Relaxed point defects in Al2Ge2O7 (C2/c)

Each is one defect in a periodic cell, named by the atoms that it adds and removes. Nearby atoms may have rearranged, and its site needn't be the most stable one. Unless it was free, the lattice is the bulk crystal's, which may come from another functional.

One interstitial Cl atom (Al16ClGe16O56, charge +1), loosely relaxed in r2SCAN:
89
Lattice="-3.7431 0 -9.1062 7.1591 -7.7425 0.0108 -7.1591 -7.7425 -0.0108" pbc="T T T"
Cl -7.158 -7.923 -8.972
Al -1.467 -11.033 -8.904
Al -4.937 -7.115 -8.865
Al 2.086 -7.12 -8.894
Al -1.503 -3.283 -8.947
O -6.976 -10.933 -8.268
O -3.384 -14.846 -8.196
O -2.594 -12.152 -8.225
O -3.301 -7.119 -8.163
O -2.569 -4.422 -8.198
O 0.188 -10.991 -8.148
O 0.987 -8.217 -8.12
O -2.219 -1.813 -7.976
O -2.092 -9.518 -7.94
O -5.796 -8.442 -7.857
O -5.654 -5.649 -7.887
O 1.469 -5.588 -7.942
Ge -2.616 -13.552 -7.229
Ge 0.941 -9.678 -7.209
Ge -2.575 -5.82 -7.201
Ge -6.149 -10.064 -6.981
O -4.66 -2.628 -6.795
O -4.504 -10.552 -6.746
O -8.19 -6.376 -6.729
O -1.01 -6.426 -6.688
Ge -2.982 -9.716 -6.416
Ge -6.589 -5.749 -6.359
Ge 0.576 -5.741 -6.42
Ge -3.085 -1.951 -6.43
O -3.561 -13.354 -5.735
O -7.191 -9.437 -5.7
O 0.021 -9.445 -5.703
O -3.543 -5.637 -5.718
O 0.5 -4.115 -5.739
O -2.191 -10.989 -5.472
O -3.078 -8.261 -5.519
O 4.086 -8.225 -5.528
O 0.599 -12.053 -5.416
O -5.85 -7.046 -5.405
O 1.302 -6.96 -5.365
O -2.302 -3.213 -5.447
Al -0.558 -10.986 -4.699
Al -4.17 -7.168 -4.742
Al 3.007 -7.13 -4.73
Al -0.648 -3.224 -4.709
Al -3.154 -12.213 -4.382
Al -3.168 -4.495 -4.369
Al -6.779 -8.301 -4.346
Al 0.388 -8.305 -4.346
O -4.358 -11.153 -3.718
O -5.104 -8.418 -3.66
O 2.073 -8.403 -3.668
O -1.469 -4.545 -3.683
O -1.512 -12.216 -3.6
O -0.764 -7.279 -3.558
O -7.918 -7.224 -3.622
O -4.284 -3.465 -3.523
O -0.164 -9.849 -3.353
O -3.764 -6.026 -3.377
O 3.424 -6.008 -3.374
O -0.251 -2.104 -3.358
Ge -0.767 -13.53 -2.674
Ge -4.352 -9.74 -2.738
Ge 2.811 -9.692 -2.691
Ge -0.705 -5.807 -2.672
O -2.731 -9.127 -2.432
O 0.9 -5.149 -2.407
O 0.817 -12.86 -2.275
O 4.385 -9.012 -2.315
Ge -1.148 -9.668 -1.881
Ge 2.451 -5.808 -1.896
Ge -4.747 -5.711 -1.942
Ge -1.215 -1.92 -1.873
O -1.684 -13.717 -1.163
O -5.288 -9.873 -1.215
O 1.921 -9.876 -1.16
O -4.915 -7.256 -1.079
O -1.539 -5.932 -1.111
O 3.195 -4.486 -0.965
O -1.155 -11.089 -0.912
O -0.391 -8.376 -0.902
O 2.4 -7.237 -0.94
O -3.932 -4.568 -0.878
O -1.189 -3.332 -0.895
O -0.461 -0.615 -0.935
Al -2.302 -12.194 -0.241
Al -5.998 -8.397 -0.223
Al 1.304 -8.36 -0.196
Al -2.258 -4.472 -0.144

One interstitial Cl atom (Al16ClGe16O56, charge +3), loosely relaxed in r2SCAN:
89
Lattice="-3.7431 0 -9.1062 7.1591 -7.7425 0.0108 -7.1591 -7.7425 -0.0108" pbc="T T T"
Al -1.487 -3.294 -8.962
Al -4.89 -7.07 -8.947
Al 2.159 -7.097 -8.898
Al -1.432 -11.008 -8.804
Cl -7.651 -7.256 -8.79
O -6.378 -8.143 -8.655
O -3.273 -14.778 -8.264
O -6.95 -10.968 -8.266
O -2.568 -4.421 -8.215
O -2.619 -12.048 -8.101
O 0.251 -10.954 -8.108
O -3.32 -7.148 -8.12
O 1.084 -8.13 -7.995
O -2.183 -1.824 -7.977
O -1.978 -9.46 -7.883
O -5.614 -5.628 -7.868
O 1.547 -5.555 -7.93
Ge -2.624 -13.495 -7.176
Ge 0.98 -9.638 -7.16
Ge -2.578 -5.812 -7.22
O -4.54 -9.967 -7.074
Ge -6.157 -10.449 -6.807
O -1.014 -6.392 -6.664
O -4.637 -2.614 -6.718
O -8.155 -6.234 -6.639
Ge 0.621 -5.861 -6.456
Ge -2.919 -9.658 -6.389
Ge -3.057 -1.918 -6.431
Ge -6.494 -5.691 -6.297
O -3.621 -13.342 -5.723
O -7.156 -9.496 -5.716
O 0.004 -9.467 -5.684
O -3.554 -5.632 -5.748
O 0.579 -4.174 -5.713
O 4.142 -8.151 -5.603
O -2.226 -11.015 -5.485
O -5.792 -7.12 -5.506
O -2.938 -8.272 -5.381
O -2.312 -3.164 -5.377
O 0.691 -12.068 -5.251
O 1.301 -6.998 -5.309
Al -0.58 -11.004 -4.688
Al -4.132 -7.201 -4.748
Al 3.025 -7.167 -4.715
Al -0.641 -3.228 -4.653
Al -3.171 -12.233 -4.355
Al -6.732 -8.316 -4.376
Al -3.108 -4.528 -4.415
Al 0.39 -8.361 -4.308
O -4.361 -11.099 -3.775
O 2.121 -8.544 -3.729
O -7.872 -7.231 -3.667
O -1.42 -4.584 -3.718
O -1.521 -12.243 -3.607
O -5.081 -8.384 -3.632
O -0.711 -7.321 -3.476
O -3.685 -6.047 -3.412
O 3.401 -6.029 -3.364
O -0.179 -9.882 -3.329
O -4.258 -3.665 -3.293
O -0.193 -2.104 -3.348
Ge -0.785 -13.564 -2.685
Ge -4.312 -9.719 -2.742
Ge -0.676 -5.819 -2.661
Ge 2.816 -9.735 -2.629
O 4.418 -9.08 -2.407
O -2.744 -9.093 -2.262
O 0.901 -5.13 -2.342
Ge -4.674 -5.283 -2.182
O 0.779 -13 -2.083
Ge 2.448 -5.827 -1.873
Ge -1.177 -1.919 -1.882
Ge -1.141 -9.686 -1.841
O -1.719 -13.759 -1.181
O -5.249 -9.848 -1.21
O 1.929 -9.912 -1.114
O -4.711 -7.24 -1.115
O -1.584 -5.912 -1.129
O 3.202 -4.488 -0.978
O -1.121 -11.149 -0.944
O -0.365 -8.411 -0.851
O 2.405 -7.271 -0.939
O -1.164 -3.328 -0.909
O -0.438 -0.61 -0.934
O -3.933 -4.563 -0.769
Al -2.292 -12.216 -0.278
Al -5.975 -8.431 -0.243
Al 1.319 -8.376 -0.157
Al -2.222 -4.428 -0.106

One interstitial Cl atom (Al16ClGe16O56, atomic moments summing to 0.9 μB), loosely relaxed in r2SCAN:
89
Lattice="-3.7431 0 -9.1062 7.1591 -7.7425 0.0108 -7.1591 -7.7425 -0.0108" pbc="T T T"
Cl -7.243 -7.834 -9.055
Al -1.499 -11.027 -8.905
Al -4.998 -7.149 -8.857
Al 2.108 -7.146 -8.871
Al -1.444 -3.248 -8.91
O -3.279 -7.003 -8.309
O -3.361 -14.853 -8.17
O -2.623 -12.139 -8.197
O 0.169 -10.966 -8.181
O -6.91 -10.897 -8.233
O 0.962 -8.199 -8.094
O -2.518 -4.332 -8.102
O -2.181 -9.524 -7.966
O -2.172 -1.778 -7.965
O -5.671 -5.629 -7.887
O 1.485 -5.608 -7.916
O -5.393 -8.404 -7.623
Ge -2.617 -13.55 -7.214
Ge 0.931 -9.678 -7.209
Ge -2.564 -5.81 -7.23
Ge -6.069 -9.914 -7.025
O -1.011 -6.487 -6.766
O -4.652 -2.598 -6.811
O -8.201 -6.35 -6.665
O -4.554 -10.67 -6.561
Ge -3.057 -9.73 -6.43
Ge 0.558 -5.794 -6.409
Ge -6.587 -5.723 -6.358
Ge -3.061 -1.952 -6.442
O -3.569 -13.376 -5.725
O -7.161 -9.462 -5.699
O -0.005 -9.444 -5.715
O -3.535 -5.632 -5.744
O -3.068 -8.219 -5.611
O 0.459 -4.248 -5.632
O 0.591 -11.986 -5.481
O -2.228 -10.966 -5.453
O 4.115 -8.246 -5.499
O 1.319 -7.032 -5.397
O -2.298 -3.205 -5.429
O -5.884 -6.972 -5.322
Al -4.168 -7.174 -4.777
Al -0.587 -10.984 -4.711
Al 3.009 -7.159 -4.729
Al -0.63 -3.244 -4.712
Al -3.177 -12.23 -4.387
Al 0.392 -8.323 -4.352
Al -3.146 -4.506 -4.377
Al -6.769 -8.316 -4.335
O -5.058 -8.511 -3.779
O 2.08 -8.446 -3.683
O -1.475 -4.542 -3.654
O -1.528 -12.256 -3.643
O -4.355 -11.243 -3.595
O -0.724 -7.243 -3.585
O -7.868 -7.273 -3.497
O -4.243 -3.491 -3.478
O -0.181 -9.853 -3.367
O -3.769 -6.029 -3.409
O 3.407 -6.035 -3.369
O -0.234 -2.119 -3.35
Ge -0.728 -13.505 -2.669
Ge -4.344 -9.754 -2.741
Ge 2.833 -9.697 -2.677
Ge -0.709 -5.8 -2.644
O 0.799 -12.638 -2.459
O -2.719 -9.13 -2.49
O 4.404 -9.014 -2.309
O 0.885 -5.152 -2.291
Ge -4.825 -5.62 -2.043
Ge -1.156 -9.671 -1.891
Ge 2.462 -5.811 -1.876
Ge -1.199 -1.939 -1.862
O -5.327 -7.16 -1.391
O -5.246 -9.867 -1.203
O 1.909 -9.882 -1.169
O -1.603 -13.708 -1.132
O -1.595 -5.964 -1.12
O 2.439 -7.298 -1.005
O -1.232 -3.398 -0.956
O -1.16 -11.089 -0.918
O -0.406 -8.374 -0.934
O -3.997 -4.593 -0.864
O 3.218 -4.529 -0.886
O -0.472 -0.716 -0.819
Al -2.268 -12.204 -0.192
Al -5.934 -8.358 -0.234
Al 1.283 -8.338 -0.221
Al -2.308 -4.499 -0.169

One interstitial Cl atom (Al16ClGe16O56, charge +2, atomic moments summing to 0.9 μB), loosely relaxed in r2SCAN:
89
Lattice="-3.7431 0 -9.1062 7.1591 -7.7425 0.0108 -7.1591 -7.7425 -0.0108" pbc="T T T"
Cl -7.182 -7.91 -8.984
Al -1.524 -3.285 -8.958
Al -1.454 -11.04 -8.893
Al -4.872 -7.085 -8.862
Al 2.051 -7.117 -8.909
O -6.988 -10.919 -8.295
O -3.42 -14.856 -8.205
O -2.596 -12.153 -8.227
O -2.58 -4.437 -8.213
O 0.203 -11.005 -8.141
O 0.965 -8.21 -8.109
O -3.272 -7.144 -8.109
O 1.458 -5.576 -7.954
O -2.235 -1.815 -7.983
O -2.045 -9.515 -7.919
O -5.871 -8.434 -7.944
O -5.624 -5.656 -7.892
Ge -2.622 -13.569 -7.261
Ge 0.938 -9.678 -7.209
Ge -2.565 -5.806 -7.179
Ge -6.172 -10.144 -6.948
O -8.142 -6.438 -6.915
O -4.487 -10.481 -6.838
O -4.668 -2.637 -6.785
O -1.011 -6.392 -6.622
Ge -2.957 -9.708 -6.406
Ge -6.575 -5.781 -6.379
Ge 0.591 -5.733 -6.423
Ge -3.094 -1.954 -6.431
O 0.526 -4.075 -5.765
O -3.511 -13.371 -5.738
O 0.032 -9.462 -5.692
O -7.202 -9.423 -5.715
O -3.553 -5.644 -5.707
O -2.182 -11.015 -5.5
O 4.096 -8.221 -5.542
O -5.827 -7.104 -5.467
O 0.557 -12.12 -5.393
O -3.052 -8.306 -5.425
O 1.307 -6.939 -5.352
O -2.31 -3.219 -5.45
Al -0.566 -10.995 -4.7
Al -4.161 -7.171 -4.738
Al 3.016 -7.141 -4.726
Al -0.658 -3.215 -4.713
Al -3.138 -12.216 -4.387
Al -3.17 -4.499 -4.362
Al -6.777 -8.302 -4.349
Al 0.379 -8.299 -4.348
O -4.295 -11.079 -3.749
O 2.067 -8.422 -3.681
O -7.911 -7.183 -3.688
O -1.461 -4.546 -3.697
O -1.518 -12.199 -3.582
O -5.112 -8.376 -3.614
O -0.763 -7.287 -3.527
O -4.303 -3.5 -3.497
O -0.216 -9.838 -3.353
O -3.757 -6.04 -3.362
O 3.409 -5.992 -3.386
O -0.246 -2.095 -3.37
Ge -0.777 -13.53 -2.678
Ge -4.364 -9.713 -2.715
Ge 2.801 -9.706 -2.695
Ge -0.694 -5.797 -2.677
O 4.381 -9.016 -2.37
O 0.907 -5.125 -2.426
O 0.804 -12.88 -2.24
O -2.778 -9.085 -2.182
Ge 2.447 -5.801 -1.901
Ge -4.746 -5.695 -1.942
Ge -1.23 -1.923 -1.894
Ge -1.123 -9.671 -1.841
O -1.718 -13.722 -1.182
O -5.326 -9.865 -1.217
O 1.934 -9.878 -1.15
O -1.517 -5.933 -1.108
O -4.912 -7.232 -1.001
O 3.184 -4.464 -0.988
O -0.494 -0.603 -0.962
O -1.131 -11.108 -0.906
O -0.364 -8.383 -0.862
O 2.403 -7.222 -0.934
O -3.921 -4.577 -0.865
O -1.186 -3.329 -0.912
Al -2.315 -12.19 -0.261
Al -6.051 -8.411 -0.227
Al 1.343 -8.365 -0.172
Al -2.244 -4.468 -0.144

One interstitial P atom (Al16Ge16O56P, charge -3), loosely relaxed in r2SCAN:
89
Lattice="-3.7431 0 -9.1062 7.1591 -7.7425 0.0108 -7.1591 -7.7425 -0.0108" pbc="T T T"
P -7.874 -6.899 -9.087
Al -1.482 -10.96 -8.986
Al -1.42 -3.193 -8.928
Al 2.022 -7.172 -8.841
Al -5.081 -7.099 -8.834
O -2.568 -12.04 -8.164
O -6.92 -10.933 -8.17
O -3.349 -7.023 -8.204
O -2.491 -4.361 -8.212
O -3.507 -14.878 -8.131
O 0.16 -10.958 -8.15
O 0.814 -8.17 -8.052
O -2.124 -9.452 -7.954
O -2.13 -1.75 -8.009
O 1.396 -5.605 -7.93
O -5.764 -8.319 -7.827
O -5.552 -5.529 -7.836
Ge -2.33 -13.644 -7.463
Ge 0.936 -9.669 -7.196
Ge -2.592 -5.763 -7.223
Ge -6.075 -9.812 -7.067
O -4.608 -2.576 -6.979
O -1.043 -6.411 -6.704
O -4.53 -10.522 -6.61
Ge -3.027 -1.985 -6.498
Ge -2.953 -9.748 -6.397
Ge 0.558 -5.768 -6.383
O -8.162 -6.071 -6.26
Ge -6.464 -5.676 -6.289
O -3.425 -13.423 -5.833
O -3.523 -5.635 -5.708
O -7.106 -9.472 -5.649
O 0.09 -9.454 -5.647
O -2.236 -3.286 -5.551
O -2.993 -8.249 -5.528
O 0.521 -4.299 -5.475
O 0.819 -11.933 -5.404
O -2.093 -10.975 -5.442
O 4.101 -8.367 -5.444
O 1.356 -7.037 -5.439
O -5.794 -7.012 -5.315
Al 3.079 -7.115 -4.828
Al -4.114 -7.187 -4.707
Al -0.63 -3.228 -4.718
Al -0.46 -11.054 -4.617
Al -2.957 -12.345 -4.444
Al -6.758 -8.284 -4.254
Al 0.437 -8.279 -4.323
Al -3.208 -4.502 -4.333
O -4.996 -8.592 -3.803
O -4.257 -3.237 -3.81
O -8.039 -7.221 -3.743
O -1.361 -12.314 -3.582
O -4.117 -11.27 -3.63
O 2.088 -8.329 -3.611
O -0.679 -7.158 -3.603
O -1.527 -4.488 -3.62
O -3.854 -5.99 -3.359
O 3.446 -6.045 -3.41
O -0.193 -9.795 -3.328
O -0.273 -2.109 -3.317
Ge -4.263 -9.805 -2.75
Ge 2.803 -9.679 -2.686
Ge -0.462 -13.68 -2.594
Ge -0.7 -5.727 -2.63
O 0.906 -12.512 -2.361
O 0.919 -5.081 -2.36
O -2.728 -9.069 -2.266
O 4.365 -9.065 -2.172
O -6.218 -7.172 -1.927
Ge 2.504 -5.741 -1.937
Ge -1.122 -9.648 -1.822
Ge -4.859 -5.784 -1.797
Ge -1.231 -2.026 -1.809
O -5.242 -9.855 -1.255
O 1.834 -9.75 -1.186
O -1.57 -13.73 -1.133
O -1.602 -5.974 -1.132
O -3.917 -4.199 -1.142
O 3.269 -4.447 -0.959
O -1.162 -3.523 -0.97
O -0.405 -8.309 -0.904
O 2.394 -7.125 -0.908
O -1.125 -11.03 -0.804
O -0.607 -0.887 -0.636
Al -5.996 -8.249 -0.356
Al -2.238 -12.216 -0.216
Al 1.272 -8.253 -0.188
Al -2.387 -4.499 -0.191

One interstitial P atom (Al16Ge16O56P, charge -1), loosely relaxed in r2SCAN:
89
Lattice="-3.7431 0 -9.1062 7.1591 -7.7425 0.0108 -7.1591 -7.7425 -0.0108" pbc="T T T"
Al 2.038 -7.199 -9.057
Al -1.462 -11.038 -8.975
Al -1.415 -3.246 -8.958
Al -5.004 -7.156 -8.947
O -3.482 -14.849 -8.318
O -2.629 -12.13 -8.3
O 0.911 -8.268 -8.25
O -6.922 -10.978 -8.233
O 0.189 -11.024 -8.188
O -6.149 -8.225 -8.186
O -3.349 -7.108 -8.206
O -2.547 -4.346 -8.229
O 1.448 -5.669 -8.062
O -2.045 -9.516 -7.983
O -5.571 -5.597 -7.957
O -2.081 -1.717 -7.988
Ge -2.806 -13.533 -7.317
Ge -6.091 -9.71 -7.3
Ge 0.949 -9.691 -7.281
Ge -2.567 -5.797 -7.297
O -1 -6.495 -6.973
O -4.61 -2.623 -6.975
O -4.508 -10.319 -6.86
Ge 0.564 -5.834 -6.529
Ge -3.058 -1.952 -6.509
Ge -2.907 -9.742 -6.435
Ge -6.431 -5.76 -6.375
P -8.386 -6.857 -6.085
O -3.885 -13.275 -5.872
O -6.949 -9.558 -5.749
O 0.071 -9.521 -5.737
O -3.398 -5.64 -5.734
O -2.109 -11.093 -5.579
O 0.496 -4.429 -5.555
O -2.832 -8.304 -5.481
O 3.902 -8.276 -5.534
O -5.588 -7.12 -5.49
O 1.237 -7.148 -5.549
O -2.229 -3.182 -5.529
O 0.733 -12.104 -5.307
O -1.671 -13.743 -4.771
Al 2.87 -7.081 -4.807
Al -0.549 -3.277 -4.815
Al -0.496 -11.023 -4.693
Al -3.966 -7.201 -4.74
Al -3.009 -12.344 -4.451
Al -6.521 -8.399 -4.401
Al 0.362 -8.318 -4.39
Al -3.157 -4.448 -4.393
O -4.181 -11.192 -3.757
O -4.864 -8.497 -3.706
O -0.751 -7.193 -3.674
O -1.498 -4.484 -3.678
O -4.258 -3.309 -3.696
O 2.024 -8.312 -3.632
O -0.143 -9.802 -3.385
O -3.777 -5.971 -3.407
O 3.34 -6.016 -3.43
O -0.126 -2.186 -3.438
O -1.5 -11.936 -3.343
O -7.354 -7.383 -3.282
Ge -0.72 -13.52 -2.871
Ge 2.866 -9.608 -2.751
Ge -4.202 -9.815 -2.731
Ge -0.745 -5.771 -2.704
O 4.483 -8.973 -2.441
O 0.832 -12.771 -2.335
O 0.844 -5.137 -2.288
O -2.666 -9.139 -2.207
Ge -1.138 -1.968 -1.993
Ge -1.059 -9.753 -1.858
Ge -4.798 -5.778 -1.942
Ge 2.443 -5.779 -1.923
O -1.654 -13.75 -1.315
O -5.212 -9.878 -1.242
O 1.997 -9.826 -1.208
O -1.663 -6.016 -1.195
O -1.256 -3.418 -1.068
O -4.805 -7.208 -0.971
O -3.965 -4.532 -0.967
O 3.24 -4.472 -1.003
O -0.325 -8.389 -0.947
O 2.435 -7.192 -0.936
O -0.437 -0.791 -0.888
O -1.043 -11.059 -0.737
Al -2.24 -12.238 -0.304
Al -5.918 -8.351 -0.292
Al 1.338 -8.331 -0.211
Al -2.306 -4.498 -0.225

One interstitial P atom (Al16Ge16O56P, charge +1), loosely relaxed in r2SCAN:
89
Lattice="-3.7431 0 -9.1062 7.1591 -7.7425 0.0108 -7.1591 -7.7425 -0.0108" pbc="T T T"
Al -4.802 -6.96 -9.071
Al -1.443 -11.079 -8.895
Al 2.105 -7.137 -8.886
Al -1.552 -3.393 -8.933
O -2.566 -4.666 -8.324
O -2.528 -12.255 -8.207
O 1.008 -8.309 -8.204
P -7.527 -7.993 -8.205
O -3.411 -14.975 -8.079
O 0.174 -11.054 -8.095
O -7.071 -11.029 -8.105
O -3.36 -7.271 -8.076
O -2.507 -2.05 -8.034
O -2.112 -9.595 -7.936
O 1.49 -5.629 -7.891
O -5.466 -5.541 -7.902
Ge -2.563 -13.674 -7.267
Ge 0.921 -9.705 -7.205
O -7.912 -6.617 -7.165
Ge -2.549 -5.947 -7.183
Ge -6.346 -9.676 -7.145
O -4.685 -10.249 -6.915
O -0.974 -6.559 -6.724
O -4.781 -2.687 -6.54
Ge -3.066 -9.721 -6.431
Ge -6.363 -5.771 -6.402
Ge 0.589 -5.834 -6.362
Ge -3.144 -2.084 -6.389
O -3.307 -13.496 -5.686
O -0.043 -9.487 -5.716
O -3.531 -5.702 -5.707
O -7.16 -9.551 -5.567
O -2.289 -11.035 -5.514
O 4.195 -8.355 -5.485
O -5.772 -7.189 -5.532
O 1.425 -7.136 -5.478
O -2.252 -3.349 -5.512
O 0.378 -12.221 -5.393
O -3.004 -8.322 -5.435
O 0.52 -4.428 -5.375
Al -0.652 -10.983 -4.719
Al -4.123 -7.232 -4.699
Al 3.087 -7.243 -4.715
Al -0.608 -3.287 -4.675
Al 0.424 -8.347 -4.375
Al -3.146 -4.54 -4.354
Al -3.151 -12.256 -4.349
Al -6.766 -8.367 -4.269
O -4.321 -11.142 -3.716
O -0.664 -7.195 -3.658
O -7.818 -7.12 -3.686
O -5.088 -8.42 -3.616
O 2.087 -8.439 -3.642
O -1.514 -4.472 -3.571
O -4.272 -3.447 -3.613
O -1.548 -12.163 -3.531
O -0.203 -9.849 -3.37
O 3.428 -6.055 -3.376
O -3.784 -6.037 -3.373
O -0.246 -2.124 -3.287
Ge -0.579 -5.734 -2.758
Ge -0.705 -13.468 -2.656
Ge -4.308 -9.748 -2.713
Ge 2.832 -9.735 -2.688
O -2.719 -9.07 -2.389
O 1.002 -5.09 -2.391
O 0.854 -12.703 -2.34
O 4.389 -9.003 -2.332
Ge -1.145 -9.648 -1.869
Ge 2.506 -5.833 -1.863
Ge -4.771 -5.711 -1.929
Ge -1.212 -1.871 -1.824
O -5.188 -9.882 -1.166
O -1.361 -5.737 -1.179
O -1.598 -13.666 -1.123
O 1.955 -9.916 -1.15
O -0.31 -8.336 -0.977
O -5.077 -7.126 -1.009
O -0.411 -0.542 -0.977
O 2.398 -7.237 -0.873
O -3.883 -4.546 -0.915
O 3.259 -4.507 -0.95
O -1.191 -10.986 -0.784
O -1.171 -3.158 -0.697
Al -5.951 -8.439 -0.206
Al 1.33 -8.421 -0.183
Al -2.218 -4.417 -0.17
Al -2.284 -12.172 -0.135
O -2.673 -7.581 -0.048

One interstitial P atom (Al16Ge16O56P, charge +3), loosely relaxed in r2SCAN:
89
Lattice="-3.7431 0 -9.1062 7.1591 -7.7425 0.0108 -7.1591 -7.7425 -0.0108" pbc="T T T"
Al 2.083 -7.101 -8.956
Al -4.864 -7.034 -8.96
Al -1.58 -3.349 -8.994
Al -1.42 -10.997 -8.888
O -6.266 -7.947 -8.353
O -7.026 -10.923 -8.29
P -7.754 -7.725 -8.301
O -2.519 -4.623 -8.3
O -3.385 -14.833 -8.241
O -2.576 -12.093 -8.196
O 0.241 -10.95 -8.153
O 1.051 -8.171 -8.06
O -3.341 -7.23 -8.06
O -2.579 -2.062 -8.064
O 1.477 -5.549 -7.967
O -1.998 -9.493 -7.906
O -5.467 -5.508 -7.911
Ge -2.656 -13.528 -7.296
O -7.959 -6.376 -7.276
Ge 0.915 -9.639 -7.165
Ge -2.588 -5.895 -7.167
O -4.519 -10.177 -7.095
Ge -6.181 -10.455 -6.836
O -1.034 -6.458 -6.567
Ge 0.588 -5.862 -6.468
O -4.798 -2.644 -6.507
Ge -2.949 -9.679 -6.415
Ge -6.355 -5.704 -6.4
Ge -3.174 -2.012 -6.407
O -3.415 -13.405 -5.725
O -7.155 -9.477 -5.745
O -0.065 -9.438 -5.695
O -3.578 -5.657 -5.695
O 0.542 -4.175 -5.733
O 4.169 -8.224 -5.619
O -2.243 -11.025 -5.504
O -5.799 -7.126 -5.522
O -2.31 -3.248 -5.456
O 0.46 -12.153 -5.367
O -3.03 -8.324 -5.373
O 1.362 -6.992 -5.377
Al -0.622 -10.968 -4.693
Al -4.148 -7.201 -4.703
Al 3.07 -7.195 -4.729
Al -0.681 -3.23 -4.683
Al -6.764 -8.311 -4.374
Al -3.145 -12.221 -4.347
Al 0.399 -8.331 -4.332
Al -3.163 -4.518 -4.348
O -4.345 -11.065 -3.803
O -7.921 -7.161 -3.786
O 2.109 -8.466 -3.709
O -1.456 -4.549 -3.69
O -1.514 -12.192 -3.554
O -5.127 -8.344 -3.571
O -0.731 -7.277 -3.562
O -4.306 -3.543 -3.47
O 3.39 -6.007 -3.398
O -0.247 -2.076 -3.391
O -0.191 -9.849 -3.341
O -3.714 -6.069 -3.338
Ge -0.759 -13.558 -2.7
Ge -4.317 -9.71 -2.736
Ge 2.805 -9.74 -2.686
Ge -0.684 -5.807 -2.689
O 4.383 -9.029 -2.361
O 0.901 -5.13 -2.389
O -2.764 -9.06 -2.224
O 0.842 -13.127 -2.087
Ge 2.442 -5.824 -1.893
Ge -4.638 -5.725 -1.881
Ge -1.205 -1.885 -1.905
Ge -1.145 -9.659 -1.848
O -1.736 -13.725 -1.215
O -5.258 -9.833 -1.214
O -1.582 -5.896 -1.154
O 1.922 -9.874 -1.15
O 3.189 -4.446 -1.045
O -0.429 -0.543 -1.023
O -1.123 -11.107 -0.918
O -0.365 -8.361 -0.897
O 2.401 -7.216 -0.886
O -3.887 -4.515 -0.854
O -1.101 -3.273 -0.903
O -4.594 -7.169 -0.681
Al -2.326 -12.179 -0.313
Al -6.029 -8.487 -0.196
Al 1.318 -8.376 -0.172
Al -2.195 -4.38 -0.167

One interstitial P atom (Al16Ge16O56P, charge +5), loosely relaxed in r2SCAN:
89
Lattice="-3.7431 0 -9.1062 7.1591 -7.7425 0.0108 -7.1591 -7.7425 -0.0108" pbc="T T T"
Al 2.126 -7.13 -8.975
Al -1.38 -3.293 -8.99
Al -1.414 -10.986 -8.918
Al -5.113 -7.151 -8.907
O 0.316 -10.776 -8.353
O -6.879 -10.978 -8.291
O -2.601 -4.264 -8.269
O -3.398 -14.876 -8.238
O -6.426 -8.147 -8.219
O -2.245 -12.249 -8.073
O -3.453 -7.084 -8.132
O -8.762 -9.105 -7.971
O -5.671 -5.566 -7.955
O 1.523 -5.544 -7.966
O -2.019 -9.468 -7.929
O 0.925 -7.929 -7.854
P -7.641 -8.253 -7.355
Ge -2.678 -5.703 -7.347
Ge -2.556 -13.694 -7.236
Ge 0.919 -9.609 -7.186
O -4.496 -10.038 -7.033
O -8.151 -6.897 -6.859
O -4.58 -2.442 -6.948
Ge -6.064 -10.64 -6.787
Ge 0.523 -6.335 -6.756
O -1.192 -6.204 -6.542
Ge -2.897 -9.612 -6.385
Ge -5.685 -5.487 -6.208
O -7.138 -9.137 -6.094
O -3.81 -5.391 -5.895
O -3.435 -13.439 -5.727
O 0 -9.418 -5.694
O 0.608 -4.142 -5.651
Ge -3.481 -2.163 -5.617
O 0.633 -11.931 -5.524
O -2.24 -10.954 -5.46
O -2.17 -3.353 -5.547
O -2.952 -8.169 -5.443
O -5.726 -7.043 -5.371
O 4.09 -8.274 -5.347
O 1.249 -6.983 -5.309
Al -0.59 -10.996 -4.703
Al 2.972 -7.094 -4.674
Al -0.648 -3.522 -4.595
Al -4.143 -7.376 -4.521
Al -3.144 -12.234 -4.376
Al -6.771 -8.288 -4.364
Al -3.147 -4.597 -4.359
Al 0.344 -8.334 -4.263
O -4.121 -3.07 -4.02
O -4.392 -11.156 -3.79
O -1.478 -12.267 -3.676
O -5.146 -8.518 -3.583
O 2.032 -8.34 -3.579
O -7.897 -7.277 -3.58
O -1.52 -4.706 -3.647
O -0.313 -2.116 -3.572
O -0.859 -7.387 -3.479
O -3.841 -5.985 -3.425
O -0.191 -9.885 -3.344
O 3.399 -5.985 -3.348
Ge -0.712 -13.53 -2.709
Ge -4.361 -9.854 -2.67
Ge 2.792 -9.616 -2.628
Ge -0.746 -5.932 -2.589
O 0.888 -12.859 -2.394
O 0.844 -5.223 -2.395
O -2.804 -9.193 -2.216
O 4.383 -9.055 -2.204
Ge -1.166 -1.967 -1.963
Ge -1.157 -9.72 -1.851
Ge -4.74 -5.762 -1.853
Ge 2.414 -5.827 -1.877
O -1.663 -13.759 -1.22
O -5.365 -9.908 -1.176
O 1.828 -9.877 -1.181
O -1.1 -3.478 -1.159
O -1.745 -6.019 -1.137
O -3.917 -4.399 -1.061
O -1.049 -11.194 -0.967
O 3.221 -4.471 -1.029
O -4.771 -7.207 -0.937
O -0.48 -0.732 -0.879
O -0.478 -8.423 -0.821
O 2.367 -7.181 -0.801
Al -2.263 -12.23 -0.332
Al -5.933 -8.337 -0.318
Al -2.256 -4.414 -0.262
Al 1.217 -8.336 -0.163
